Relaxed surfaces of CoLiPd10Zr10Pb10 (C222)

Miller indices refer to the conventional cell with roughly a = 6.4 Å, b = 32.2 Å, c = 6.4 Å. A slab's termination, or an adsorbate's site, needn't be the most stable one. Unless it was free, the lattice is the bulk crystal's, which may come from another functional.

A (110) slab (2 Co, 2 Li, 20 Pb, 20 Pd and 20 Zr atoms, net moment 1.2 μB), relaxed in PBEsol with the first 26 atoms held:
64
Lattice="6.4027 0 0 0 16.4708 0 0 0 26.9517" pbc="T T F"
Co 0 2.488 11.274
Pd 3.201 2.488 11.274
Pb 1.599 10.724 11.274
Zr 4.801 10.724 11.274
Zr 1.602 7.6 11.894
Pb 4.787 7.6 11.907
Pd 0 15.675 11.924
Zr 4.87 4.435 12.451
Pb 1.601 4.452 12.517
Pd 3.201 12.597 12.534
Zr 1.533 1.138 13.104
Pb 4.801 1.147 13.172
Pd 0 9.472 13.154
Pd 3.201 6.31 13.78
Pb 1.615 14.475 13.809
Zr 4.8 14.47 13.797
Pd 0 3.111 14.414
Li 3.201 3.111 14.414
Zr 1.602 11.346 14.414
Pb 4.804 11.346 14.414
Pb 1.615 8.217 15.019
Zr 4.8 8.222 15.031
Pd 3.201 16.382 15.048
Zr 1.533 5.083 15.724
Pb 4.801 5.074 15.656
Pd 0 13.22 15.674
Pb 1.476 13.112 7.337
Li 0.352 15.663 7.637
Pd 3.055 5.254 7.744
Zr 4.566 12.885 7.738
Pb 4.814 9.941 7.998
Zr 1.683 10.201 8.231
Pd 6.349 1.814 8.35
Pb 1.36 7.176 8.552
Zr 4.702 6.996 8.837
Pd 3.255 14.978 8.753
Pb 4.742 3.789 9.249
Pd 6.368 11.921 9.439
Zr 1.503 3.766 9.463
Pb 1.698 0.485 9.941
Zr 4.829 0.555 10.054
Pd 3.176 8.836 10.059
Pd 6.396 5.736 10.613
Zr 1.633 13.826 10.6
Pb 4.823 13.854 10.667
Pb 1.697 1.817 16.318
Pd 3.171 10.092 16.287
Zr 4.974 1.81 16.478
Pd 6.345 6.981 16.925
Zr 1.656 15.087 16.904
Pb 4.9 15.186 17.012
Pd 3.271 3.811 17.522
Zr 4.747 11.96 17.471
Co 6.156 4.154 17.634
Pb 1.535 11.98 17.688
Zr 1.427 8.887 18.067
Pd 0.156 0.587 18.21
Pb 4.488 8.642 18.375
Pd 3.24 13.834 18.647
Zr 4.852 5.609 18.935
Pb 1.677 5.929 18.959
Zr 1.23 2.976 19.093
Pd 6.171 10.596 19.24
Pb 4.724 2.529 19.601
